Relaxed surfaces of Zr2AlSi2 (Immm)

Miller indices refer to the conventional cell with roughly a = 3.9 Å, b = 5.6 Å, c = 8.0 Å. A slab's termination, or an adsorbate's site, needn't be the most stable one. Unless it was free, the lattice is the bulk crystal's, which may come from another functional.

A (121) slab (4 Al, 8 Si and 8 Zr atoms), relaxed in r2SCAN:
20
Lattice="5.2207 0 0 -0.6552 7.5379 0 0 0 22.4559" pbc="T T F"
Si 2.938 3.486 7.708
Zr 2.933 6.174 7.753
Al 4.574 1.409 7.996
Si 0.287 7.001 7.975
Zr 0.378 4.239 8.532
Zr 2.048 1.511 9.644
Si 1.463 6.275 9.995
Al 3.054 4.293 10.1
Si 4.654 2.331 10.314
Zr 4.105 7.086 10.583
Zr 0.591 4.352 11.872
Si 0.697 1.569 12.142
Al 1.642 7.145 12.355
Si 3.234 5.163 12.461
Zr 3.304 2.389 12.812
Zr 4.318 7.198 13.924
Al 0.778 2.491 14.46
Si 4.409 4.436 14.48
Si 2.414 0.414 14.748
Zr 1.763 5.264 14.703

A (121) slab with O added as an adsorbate (8 Al, 1 O, 16 Si and 16 Zr atoms), relaxed in r2SCAN with the first 20 atoms held:
41
Lattice="4.5655 7.5379 0 -5.876 7.5379 0 0 0 22.4559" pbc="T T F"
Si -2.283 3.486 6.458
Zr -2.287 6.174 6.503
Zr 2.933 6.174 6.503
Si -2.938 11.024 6.458
Al -0.647 1.409 6.746
Si -4.933 7.001 6.725
Si 0.287 7.001 6.725
Al -1.302 8.947 6.746
Zr 0.378 4.239 7.282
Zr -0.277 11.777 7.282
Zr -3.828 9.049 8.394
Zr 1.392 9.049 8.394
Si -3.758 6.275 8.745
Si 1.463 6.275 8.745
Al -2.166 4.293 8.85
Al -2.822 11.831 8.85
Si -0.567 2.331 9.064
Si -1.222 9.869 9.064
Zr -1.116 7.086 9.333
Zr 4.105 7.086 9.333
Zr 0.6 4.339 10.627
Zr -0.062 11.898 10.619
Si 0.693 1.559 10.908
Si 0.057 9.102 10.902
Al -3.565 7.147 11.103
Al 1.637 7.151 11.078
Si -1.973 5.158 11.211
Si -2.637 12.717 11.217
Zr -2.575 9.937 11.546
Zr 2.653 9.923 11.57
Zr -0.884 7.195 12.667
Zr 4.306 7.172 12.79
Al 0.808 2.498 13.235
Si -0.779 4.435 13.245
Al 0.1 10.042 13.213
Si -1.424 11.944 13.209
Zr -3.43 5.258 13.446
Si 1.679 8.073 13.433
Zr 1.806 5.319 13.474
Si -3.46 7.95 13.5
O 2.744 7.092 14.349

A (121) slab with O added as an adsorbate (8 Al, 1 O, 16 Si and 16 Zr atoms), relaxed in r2SCAN with the first 20 atoms held:
41
Lattice="4.5655 7.5379 0 -5.876 7.5379 0 0 0 22.4559" pbc="T T F"
Si -2.283 3.486 6.458
Zr -2.287 6.174 6.503
Zr 2.933 6.174 6.503
Si -2.938 11.024 6.458
Al -0.647 1.409 6.746
Si -4.933 7.001 6.725
Si 0.287 7.001 6.725
Al -1.302 8.947 6.746
Zr 0.378 4.239 7.282
Zr -0.277 11.777 7.282
Zr -3.828 9.049 8.394
Zr 1.392 9.049 8.394
Si -3.758 6.275 8.745
Si 1.463 6.275 8.745
Al -2.166 4.293 8.85
Al -2.822 11.831 8.85
Si -0.567 2.331 9.064
Si -1.222 9.869 9.064
Zr -1.116 7.086 9.333
Zr 4.105 7.086 9.333
Zr 0.573 4.365 10.615
Zr -0.074 11.889 10.661
Si 0.708 1.576 10.894
Si 0.048 9.108 10.883
Al -3.574 7.151 11.102
Al 1.633 7.155 11.106
Si -1.991 5.159 11.209
Si -2.669 12.705 11.196
Zr -2.544 9.945 11.61
Zr 2.658 9.914 11.556
Zr -0.88 7.189 12.671
Zr 4.326 7.171 12.661
Al 0.777 2.483 13.218
Si -0.822 4.431 13.215
Al 0.107 9.932 13.254
Si -1.496 11.973 13.292
Zr 1.77 5.258 13.446
Zr -3.482 5.243 13.48
Si -3.447 7.955 13.493
Si 1.772 7.964 13.508
O -0.146 11.321 14.402

A (121) slab with O added as an adsorbate (8 Al, 1 O, 16 Si and 16 Zr atoms), relaxed in r2SCAN with the first 20 atoms held:
41
Lattice="4.5655 7.5379 0 -5.876 7.5379 0 0 0 22.4559" pbc="T T F"
Si -2.283 3.486 6.458
Zr -2.287 6.174 6.503
Zr 2.933 6.174 6.503
Si -2.938 11.024 6.458
Al -0.647 1.409 6.746
Si -4.933 7.001 6.725
Si 0.287 7.001 6.725
Al -1.302 8.947 6.746
Zr 0.378 4.239 7.282
Zr -0.277 11.777 7.282
Zr -3.828 9.049 8.394
Zr 1.392 9.049 8.394
Si -3.758 6.275 8.745
Si 1.463 6.275 8.745
Al -2.166 4.293 8.85
Al -2.822 11.831 8.85
Si -0.567 2.331 9.064
Si -1.222 9.869 9.064
Zr -1.116 7.086 9.333
Zr 4.105 7.086 9.333
Zr -0.089 11.908 10.609
Zr 0.582 4.348 10.656
Si 0.695 1.597 10.922
Si 0.055 9.114 10.882
Al 1.633 7.14 11.113
Al -3.608 7.165 11.094
Si -2.035 5.178 11.169
Si -2.661 12.697 11.218
Zr -2.561 9.908 11.527
Zr 2.66 9.92 11.621
Zr -0.906 7.201 12.651
Zr 4.325 7.199 12.686
Si -0.92 4.483 13.116
Al 0.113 10.015 13.212
Si -1.467 11.968 13.189
Al 0.743 2.404 13.392
Zr -3.48 5.262 13.44
Si 1.731 7.932 13.509
Si -3.457 7.953 13.487
Zr 1.742 5.132 13.569
O 1.161 3.595 14.636
